Relaxed surfaces of N2H8PtCl6 (Fm-3m)

Miller indices refer to the conventional cell with roughly a = 9.8 Å. A slab's termination, or an adsorbate's site, needn't be the most stable one. Unless it was free, the lattice is the bulk crystal's, which may come from another functional.

A (111) slab (12 Cl, 16 H, 4 N and 2 Pt atoms), relaxed in r2SCAN+rVV10 with the first 16 atoms held:
34
Lattice="6.8762 0 0 -3.4381 5.955 0 0 0 23.3245" pbc="T T F"
H 0 3.97 9.234
Cl 1.648 0.952 10.201
Cl 5.228 0.952 10.201
Cl 3.438 4.052 10.201
N 0 3.97 10.259
H -0.836 3.487 10.6
H 0.836 3.487 10.6
H 0 4.936 10.6
H 0.836 0.483 12.724
H 6.04 0.483 12.724
H 3.438 4.989 12.724
N 0 0 13.066
Cl -1.648 3.018 13.124
Cl 1.648 3.018 13.124
Cl 0 5.873 13.124
H 0 0 14.09
H 3.438 1.01 7.307
H 2.594 2.472 7.307
H 4.282 2.472 7.307
Cl 0 1.906 7.499
Cl -1.788 5.002 7.499
Cl 1.788 5.002 7.499
N 3.438 1.985 7.621
H 3.438 1.985 8.647
Pt 0 0 8.84
Pt 0 3.97 14.484
H 3.438 1.985 14.678
N 3.438 1.985 15.704
Cl 0 2.064 15.825
Cl -1.65 4.923 15.825
Cl 1.65 4.923 15.825
H 2.594 1.498 16.017
H 4.282 1.498 16.017
H 3.438 2.96 16.017

A (553) slab (54 Cl, 72 H, 18 N and 9 Pt atoms), relaxed in r2SCAN+rVV10 with the first 61 atoms held:
153
Lattice="6.8762 0 0 3.4381 26.4085 0 0 0 27.3827" pbc="T T F"
H 6.876 7.138 11.382
Cl 1.79 9.148 11.411
Cl 5.086 9.148 11.411
Cl 3.438 22.288 11.515
N 6.876 22.38 11.476
N 3.438 12.085 12.109
Cl 6.876 12.177 12.07
H 6.876 0.919 12.203
Cl 5.228 25.317 12.174
Cl 8.524 25.317 12.174
H 2.602 11.541 12.34
H 4.275 11.541 12.34
H 6.876 18.122 12.374
Pt 3.438 20.142 12.425
H 0.836 2.335 12.511
H 6.04 2.335 12.511
H 6.876 22.162 12.477
H 3.438 12.956 12.648
N 6.876 1.79 12.742
Cl 5.228 14.967 12.677
Cl 8.524 14.967 12.677
Cl 3.438 1.698 12.781
Cl 3.438 17.996 13.336
Cl 1.648 4.727 13.44
Cl 5.228 4.727 13.44
N 6.876 17.904 13.375
H 3.438 6.738 13.469
H 6.04 17.36 13.606
H 7.713 17.36 13.606
H 3.438 23.941 13.64
H 6.876 1.573 13.743
Pt 6.876 25.961 13.691
H 2.602 8.154 13.777
H 4.275 8.154 13.777
H 6.876 18.775 13.914
Cl 5.086 20.786 13.943
Cl 8.666 20.786 13.943
Cl 6.876 7.517 14.047
N 3.438 7.609 14.008
N 3.438 23.723 14.641
Cl 6.876 23.815 14.602
Cl 1.79 10.546 14.706
Cl 5.086 10.546 14.706
H 6.876 12.557 14.735
H 3.438 3.351 14.906
H 4.275 23.178 14.872
H 9.478 23.178 14.872
Pt 6.876 5.371 14.957
H 3.438 7.391 15.009
H 6.04 13.973 15.043
H 7.713 13.973 15.043
Cl 1.79 0.196 15.209
Cl 5.086 0.196 15.209
H 3.438 24.594 15.18
Cl 3.438 13.336 15.313
N 6.876 13.428 15.274
N 3.438 3.133 15.907
Cl 6.876 3.225 15.868
Cl 5.228 16.365 15.972
Cl 8.524 16.365 15.972
H 3.438 18.376 16.001
Cl 1.658 2.069 7.139
Cl 5.218 2.069 7.139
H 3.438 3.917 7.512
H 2.591 5.372 7.528
H 4.285 5.372 7.528
Cl 6.876 4.846 7.725
N 3.438 4.89 7.84
Cl 1.787 7.882 8.362
Cl 5.089 7.882 8.362
H 3.438 0.976 8.605
Pt 6.876 2.702 8.638
H 6.876 9.727 8.804
H 6.029 11.182 8.792
H 7.723 11.182 8.792
H 3.438 4.893 8.866
Cl 3.438 10.671 8.974
N 6.876 10.705 9.113
Cl 6.876 0.549 9.562
N 3.438 0.714 9.598
Cl 5.225 13.685 9.633
Cl 8.527 13.685 9.633
H 2.588 0.195 9.833
H 4.289 0.195 9.833
H 6.876 6.523 9.826
Pt 3.438 8.522 9.876
H 3.438 15.557 10.008
H 3.438 1.584 10.141
H 6.876 10.728 10.139
H 2.592 17.012 10.089
H 4.285 17.012 10.089
Cl 1.635 3.366 10.181
Cl 5.242 3.366 10.181
Cl 6.876 16.475 10.24
N 3.438 16.514 10.377
N 6.876 6.281 10.822
Cl 3.438 6.38 10.805
Cl 5.09 19.501 10.906
Cl 8.663 19.501 10.906
H 0.836 5.729 11.036
H 6.041 5.729 11.036
H 6.876 21.487 10.973
H 3.438 12.302 11.107
Pt 6.876 14.328 11.145
H 6.027 22.916 11.278
H 7.725 22.916 11.278
H 3.438 16.466 11.402
H 6.876 9.047 15.981
H 2.589 2.597 16.105
H 4.287 2.597 16.105
Pt 3.438 11.185 16.238
H 6.876 13.211 16.276
H 2.603 19.785 16.347
H 4.274 19.785 16.347
H 3.438 4.026 16.41
Cl 1.652 6.012 16.476
Cl 5.224 6.012 16.476
Cl 6.876 19.134 16.578
N 3.438 19.233 16.561
N 6.876 8.999 17.006
Cl 3.438 9.038 17.143
H 3.438 14.786 17.243
Cl 5.073 22.148 17.201
Cl 8.68 22.148 17.201
H 6.876 23.929 17.242
H 6.03 8.502 17.294
H 7.723 8.502 17.294
H 6.876 9.957 17.374
Pt 6.876 16.991 17.507
H 6.026 25.318 17.55
H 7.727 25.318 17.55
H 3.438 18.991 17.557
Cl 1.787 11.828 17.75
Cl 5.089 11.828 17.75
N 6.876 24.8 17.785
Cl 3.438 24.964 17.821
N 3.438 14.808 18.27
Cl 6.876 14.842 18.409
H 6.876 20.621 18.516
H 2.591 14.332 18.591
H 4.285 14.332 18.591
H 3.438 15.786 18.579
Pt 3.438 22.812 18.745
H 6.876 24.537 18.778
Cl 5.225 17.632 19.021
Cl 8.527 17.632 19.021
N 6.876 20.623 19.543
Cl 3.438 20.667 19.657
H 6.029 20.141 19.854
H 7.723 20.141 19.854
H 6.876 21.596 19.871
Cl 5.096 23.444 20.243
Cl 8.656 23.444 20.243

A (110) slab (18 Cl, 24 H, 6 N and 3 Pt atoms), relaxed in r2SCAN+rVV10 with the first 21 atoms held:
51
Lattice="6.8762 0 0 0 9.7244 0 0 0 24.3926" pbc="T T F"
Cl 1.648 0 10.406
Cl 5.228 0 10.406
Cl 1.79 4.862 10.548
Cl 5.086 4.862 10.548
H 0 3.023 11.36
H 0 6.702 11.36
H 0.836 1.84 12.196
H 6.04 1.84 12.196
N 0 2.431 12.196
Cl 3.438 2.531 12.196
Pt 3.438 4.862 12.196
Cl 3.438 7.193 12.196
N 0 7.293 12.196
H 0.836 7.885 12.196
H 6.04 7.885 12.196
H 0 3.023 13.033
H 0 6.702 13.033
Cl 1.79 4.862 13.845
Cl 5.086 4.862 13.845
Cl 1.648 0 13.986
Cl 5.228 0 13.986
Cl 1.655 0 7.106
Cl 5.221 0 7.106
H 3.438 1.594 8.064
H 3.438 8.131 8.064
Pt 0 0 8.735
Cl 0 2.337 8.745
Cl 0 7.387 8.745
H 2.588 2.823 8.843
H 4.288 2.823 8.843
H 2.588 6.901 8.843
H 4.288 6.901 8.843
N 3.438 2.253 8.852
N 3.438 7.472 8.852
H 3.438 1.7 9.716
H 3.438 8.024 9.716
H 3.438 1.7 14.677
H 3.438 8.024 14.677
N 3.438 2.253 15.541
H 2.588 2.823 15.55
H 4.288 2.823 15.55
H 2.588 6.901 15.55
H 4.288 6.901 15.55
N 3.438 7.472 15.541
Cl 0 2.337 15.647
Cl 0 7.387 15.647
Pt 0 0 15.658
H 3.438 1.594 16.329
H 3.438 8.131 16.329
Cl 1.655 0 17.286
Cl 5.221 0 17.286

A (331) slab (30 Cl, 40 H, 10 N and 5 Pt atoms), relaxed in r2SCAN+rVV10 with the first 33 atoms held:
85
Lattice="6.8762 0 0 3.4381 14.9863 0 0 0 26.3523" pbc="T T F"
H 6.876 9.081 11.337
N 6.876 4.733 11.503
Cl 3.438 4.83 11.48
H 6.04 4.157 11.639
H 7.713 4.157 11.639
Cl 5.228 12.242 11.572
Cl 8.524 12.242 11.572
H 3.438 14.219 11.94
H 6.876 5.5 12.181
H 0.836 0.576 12.483
H 6.04 0.576 12.483
Cl 1.79 7.477 12.549
Cl 5.086 7.477 12.549
N 0 0 12.618
Cl 6.876 14.889 12.641
H 3.438 10.638 12.784
Pt 6.876 12.62 13.176
H 3.438 14.603 13.568
N 3.438 10.254 13.734
Cl 6.876 10.351 13.711
Cl 1.648 2.777 13.803
Cl 5.228 2.777 13.803
H 2.602 9.678 13.87
H 4.275 9.678 13.87
H 3.438 4.754 14.171
H 3.438 11.021 14.412
H 2.602 6.097 14.714
H 4.275 6.097 14.714
N 3.438 5.521 14.849
Cl 5.228 12.998 14.78
Cl 8.524 12.998 14.78
Cl 6.876 5.424 14.872
H 3.438 1.173 15.015
Cl 1.658 1.201 7.144
Cl 5.218 1.201 7.144
H 3.438 2.935 7.82
H 2.59 4.368 8.061
H 4.286 4.368 8.061
Cl 6.876 3.848 8.183
N 3.438 3.846 8.295
H 6.876 14.827 8.405
Pt 6.876 1.58 8.726
H 3.438 3.687 9.309
Cl 1.791 6.716 9.327
Cl 5.085 6.716 9.327
Cl 3.438 14.293 9.279
N 6.876 14.433 9.353
H 6.027 13.886 9.518
H 7.725 13.886 9.518
H 6.876 8.51 9.788
H 3.438 0.236 10.009
H 6.025 9.91 10.192
H 7.727 9.91 10.192
Cl 1.635 1.979 10.358
Cl 5.241 1.979 10.358
Cl 3.438 9.376 10.392
N 6.876 9.366 10.356
H 6.876 5.112 10.551
Pt 3.438 7.103 10.931
Pt 6.876 3.151 15.422
H 3.438 5.141 15.801
N 3.438 0.888 15.997
Cl 6.876 0.878 15.961
Cl 5.073 8.275 15.994
Cl 8.68 8.275 15.994
H 2.587 0.344 16.16
H 4.289 0.344 16.16
H 6.876 10.018 16.344
H 3.438 1.743 16.564
H 6.027 11.354 16.834
H 7.725 11.354 16.834
Cl 1.647 3.538 17.025
Cl 5.229 3.538 17.025
H 6.876 6.566 17.043
N 6.876 10.807 17
Cl 3.438 10.947 17.073
Pt 3.438 8.674 17.627
H 6.876 10.413 17.947
N 6.876 6.408 18.057
Cl 3.438 6.405 18.17
H 6.028 5.886 18.291
H 7.724 5.886 18.291
H 6.876 7.318 18.532
Cl 5.096 9.053 19.209
Cl 8.656 9.053 19.209

A (531) slab (42 Cl, 56 H, 14 N and 7 Pt atoms), relaxed in r2SCAN+rVV10 with the first 51 atoms held:
119
Lattice="11.9099 0 0 -1.985 11.7433 0 0 0 28.0224" pbc="T T F"
H 2.468 1.451 11.857
Cl 7.858 2.376 11.906
N 1.985 2.349 11.957
H 3.97 6.221 12.034
Cl 0.952 8.13 11.973
Cl 6.907 8.255 12.041
H 9.442 9.159 12.079
H 1.019 2.185 12.256
Pt 0 6.039 12.367
H -1.019 9.893 12.478
H 2.468 2.92 12.656
Cl 5.003 3.824 12.694
H 7.94 5.858 12.7
Cl 10.958 3.948 12.761
Cl 4.052 9.703 12.829
N 9.925 9.73 12.778
H 9.442 10.628 12.878
H 8.423 4.47 13.5
Cl 1.903 5.396 13.549
N 7.94 5.368 13.6
Cl 6.907 11.15 13.617
H 5.472 0.435 13.722
H 9.925 9.24 13.678
Cl 0.952 11.275 13.685
H 6.974 5.205 13.9
Pt 5.955 9.059 14.011
H 6.921 1.17 14.122
H 8.423 5.94 14.3
Cl -0.952 6.844 14.337
H 1.985 8.878 14.344
N 5.955 1.007 14.422
Cl 5.003 6.968 14.405
Cl 0.082 0.979 14.473
H 5.472 1.904 14.522
H 2.468 7.49 15.144
N 1.985 8.388 15.244
Cl 7.858 8.416 15.193
H 5.955 0.517 15.322
Cl 2.937 2.427 15.261
Cl 8.892 2.551 15.329
H -0.483 3.455 15.366
H 1.019 8.225 15.544
Pt 1.985 0.336 15.655
H 0.966 4.19 15.766
H 2.468 8.959 15.944
H 9.925 0.154 15.988
Cl 5.003 9.863 15.981
Cl -0.952 9.988 16.049
N 0 4.026 16.066
Cl 6.037 3.999 16.117
H -0.483 4.924 16.166
Cl -1.058 11.163 7.08
H 2.897 0.603 7.418
H 4.57 0.561 7.765
Cl 9.99 0.847 7.975
N 3.644 0.825 8.093
H 3.646 1.826 8.337
Cl 6.851 2.142 8.746
Cl 0.923 2.222 8.792
H 3.399 0.307 8.954
H 9.906 2.851 9.027
Pt -0.018 0.105 9.087
H 10.702 4.308 9.348
Cl 8.913 9.761 9.398
Cl 4.041 3.683 9.552
N 9.938 3.691 9.628
H 9.042 4.19 9.616
H 7.731 0.14 9.713
H 6.828 10.586 9.91
Cl 6.889 5.094 10.29
Cl -0.112 11.104 10.255
Cl 0.97 5.273 10.388
N 6.177 11.233 10.382
H 10.126 3.399 10.595
H 4.725 6.422 10.58
Pt 5.943 3.003 10.717
H 3.029 6.388 10.686
H 5.469 10.737 10.929
H 8.731 0.051 11.026
Cl 10.995 0.828 11.132
Cl 5.006 0.909 11.135
H 1.974 2.834 11.054
N 3.906 6.695 11.131
Cl 10.004 6.671 11.192
H 3.889 7.701 11.321
H 8.02 10.417 16.701
Cl 1.906 11.447 16.831
Cl 2.9 5.547 16.89
Cl 8.889 5.466 16.887
N 8.004 11.423 16.891
H 0.011 3.541 16.969
H 5.164 6.324 16.996
H 6.441 7.381 17.094
Pt 7.952 3.372 17.305
H 8.881 11.73 17.337
H 3.769 2.976 17.427
H 7.185 11.696 17.442
Cl 1.015 1.102 17.634
N 5.733 6.885 17.641
Cl 7.005 1.281 17.733
Cl 0.112 7.015 17.767
H 5.082 7.532 18.112
H 6.164 6.235 18.309
H 4.853 2.185 18.407
N 3.957 2.684 18.394
Cl 9.854 2.692 18.47
Cl 2.997 8.358 18.624
H 3.193 2.067 18.674
Pt 2.003 6.27 18.935
H 3.988 3.524 18.995
H 10.496 6.068 19.069
Cl 1.062 4.153 19.23
Cl 7.044 4.233 19.277
H 10.249 4.549 19.685
N 10.251 5.55 19.929
Cl 3.905 5.527 20.047
H 9.325 5.814 20.257
H -0.912 5.772 20.604
Cl 1.058 6.955 20.942

A (211) slab (36 Cl, 48 H, 12 N and 6 Pt atoms), relaxed in r2SCAN+rVV10 with the first 58 atoms held:
102
Lattice="6.8762 0 0 0 16.8431 0 0 0 29.0807" pbc="T T F"
Cl 0 15.497 11.481
H 3.438 5.994 11.563
Cl 0 6.96 11.645
N 3.438 7.018 11.563
Pt 3.438 11.229 11.563
N 3.438 15.44 11.563
H 3.438 16.464 11.563
H 2.602 15.098 12.046
H 4.275 15.098 12.046
H 3.438 7.359 12.529
Cl 1.79 12.575 12.514
Cl 5.086 12.575 12.514
Cl 1.648 4.269 12.596
Cl 5.228 4.269 12.596
H 0 9.484 12.582
H 0.836 1.745 13.065
H 6.04 1.745 13.065
H 0 0.379 13.548
N 0 1.404 13.548
Pt 0 5.614 13.548
N 0 9.825 13.548
Cl 3.438 9.883 13.466
H 0 10.85 13.548
Cl 3.438 1.346 13.63
H 0.836 9.484 14.031
H 6.04 9.484 14.031
H 0 1.745 14.514
Cl 1.648 6.96 14.499
Cl 5.228 6.96 14.499
H 3.438 3.869 14.567
Cl 1.79 15.497 14.581
Cl 5.086 15.497 14.581
H 2.602 12.974 15.05
H 4.275 12.974 15.05
Pt 3.438 0 15.533
N 3.438 4.211 15.533
Cl 0 4.269 15.451
H 3.438 5.235 15.533
H 3.438 11.608 15.533
N 3.438 12.632 15.533
Cl 0 12.575 15.615
H 2.602 3.869 16.016
H 4.275 3.869 16.016
Cl 1.79 1.346 16.484
Cl 5.086 1.346 16.484
H 3.438 12.974 16.499
Cl 1.648 9.883 16.566
Cl 5.228 9.883 16.566
H 0 15.098 16.552
H 0.836 7.359 17.035
H 6.04 7.359 17.035
Cl 3.438 15.497 17.436
H 0 5.994 17.518
N 0 7.018 17.518
Pt 0 11.229 17.518
N 0 15.44 17.518
H 0 16.464 17.518
Cl 3.438 6.96 17.6
H 2.576 1.425 7.42
H 4.3 1.425 7.42
Cl 0 1.261 7.598
H 3.438 0.085 7.922
N 3.438 1.112 7.873
Cl 1.637 15.396 8.616
Cl 5.239 15.396 8.616
H 3.438 1.432 8.851
H 0.848 12.877 9.252
H 6.029 12.877 9.252
Pt 0 16.79 9.537
Cl 3.438 12.565 9.65
N 0 12.651 9.778
H 0 11.662 10.05
Cl 1.63 1.309 10.495
Cl 5.246 1.309 10.495
Cl 1.788 9.878 10.614
Cl 5.088 9.878 10.614
H 0 13.227 10.629
H 3.438 15.092 10.599
H 2.594 7.385 11.114
H 4.283 7.385 11.114
H 0.845 15.073 17.966
H 6.032 15.073 17.966
H 0 7.365 18.482
H 3.438 9.23 18.452
Cl 1.65 12.58 18.467
Cl 5.226 12.58 18.467
Cl 1.808 4.306 18.586
Cl 5.068 4.306 18.586
H 3.438 10.795 19.031
N 3.438 9.806 19.303
Cl 0 9.893 19.431
Pt 3.438 5.668 19.544
H 2.591 9.58 19.829
H 4.286 9.58 19.829
H 0 4.182 20.23
Cl 1.801 7.061 20.464
Cl 5.075 7.061 20.464
N 0 4.503 21.208
H 0 5.529 21.158
Cl 3.438 4.353 21.482
H 0.862 4.19 21.661
H 6.014 4.19 21.661

A (210) slab (30 Cl, 40 H, 10 N and 5 Pt atoms), relaxed in r2SCAN+rVV10 with the first 39 atoms held:
85
Lattice="9.7244 0 0 -4.8622 10.8722 0 0 0 27.0875" pbc="T T F"
Cl 4.862 9.83 11.28
Cl 2.531 4.349 11.369
Pt 4.862 4.349 11.369
Cl 7.193 4.349 11.369
Cl 0 9.74 11.459
H 3.023 0.823 11.663
H 6.702 0.823 11.663
H 1.84 1.881 12.192
H 7.885 1.881 12.192
Cl 4.862 6.434 12.412
N 2.431 1.087 12.457
N 7.293 1.087 12.457
Cl 0 6.613 12.501
H 1.84 0.294 12.721
H 7.885 0.294 12.721
H 3.023 1.352 13.25
H 6.702 1.352 13.25
Cl 4.862 3.306 13.454
Cl -2.331 8.698 13.544
Pt 0 8.698 13.544
Cl 2.331 8.698 13.544
Cl 0 3.217 13.633
H -1.84 5.172 13.837
H 1.84 5.172 13.837
H 3.023 6.23 14.366
H 6.702 6.23 14.366
N -2.431 5.436 14.631
N 2.431 5.436 14.631
Cl 0 10.783 14.586
Cl 0 0.09 14.676
H 3.023 4.643 14.895
H 6.702 4.643 14.895
H -1.84 5.701 15.424
H 1.84 5.701 15.424
Cl 0 7.655 15.629
Pt 0 2.174 15.718
Cl 2.331 2.174 15.718
Cl 7.393 2.174 15.718
Cl 4.862 7.566 15.808
Cl -0.208 0.971 7.082
H 7.676 2.276 7.657
H 7.084 3.846 7.969
Cl 4.713 8.719 8.167
N 7.284 2.927 8.354
H 6.427 2.549 8.784
H 7.992 2.991 9.102
Cl -2.615 10.776 9.084
Pt 4.778 10.821 9.161
Cl 4.919 5.386 9.275
Cl 2.443 10.799 9.279
H 3.123 7.866 9.537
H 6.561 7.038 9.834
H -2.415 8.562 9.767
Cl -0.004 2.046 10.208
Cl 4.832 2.257 10.344
N -2.608 7.732 10.349
H 2.353 6.638 10.434
N 2.567 7.639 10.379
H 1.719 8.212 10.415
H -1.752 7.318 10.728
H -3.18 8.055 11.138
H 3.137 7.881 11.196
H 3.18 9.34 15.95
H -3.137 9.514 15.892
H 1.752 10.077 16.359
Cl 0.031 4.266 16.744
H -1.719 9.184 16.673
N 2.608 9.664 16.738
N -2.567 9.756 16.709
H -2.353 10.757 16.654
Cl 4.867 4.477 16.88
H 2.415 8.834 17.321
H 3.164 10.358 17.254
H -3.123 9.53 17.55
Cl -0.057 1.137 17.812
Cl -2.443 6.597 17.809
Pt 4.947 6.574 17.927
H 6.594 3.532 17.985
Cl 2.615 6.619 18.004
H -1.565 3.975 18.303
N 7.302 3.597 18.734
Cl 5.011 8.677 18.92
H 7.502 2.677 19.119
H 6.91 4.248 19.431
Cl 5.07 5.553 20.005
